Relaxed surfaces of BrHfC2Nb9P7S (R3m)

Miller indices refer to the conventional cell with roughly a = 3.3 Å, c = 104.1 Å. A slab's termination, or an adsorbate's site, needn't be the most stable one. Unless it was free, the lattice is the bulk crystal's, which may come from another functional.

A (0001) slab (1 Br, 2 C, 1 Hf, 9 Nb, 7 P and 1 S atoms), relaxed in r2SCAN+D4 with the first 15 atoms held:
21
Lattice="3.3348 0 0 -1.6674 2.8881 0 0 0 46.4469" pbc="T T F"
Nb 0 0 11.781
P 1.667 0.963 13.526
Nb 0 0 15.125
P 1.667 0.963 16.8
Nb 0 0 18.449
P 1.667 0.963 20.101
Nb 0 0 21.772
P 1.667 0.963 23.368
Nb 0 0 25.122
C 0 1.925 26.257
Nb 1.667 0.963 27.393
P 0 0 29.142
Nb 1.667 0.963 30.745
P 0 0 32.407
Nb 1.667 0.963 34.073
Br 0 0 7.489
Hf 1.667 0.963 9.457
C 0 1.925 10.59
P 0 0 35.703
Nb 1.667 0.963 37.41
S 0 0 38.945
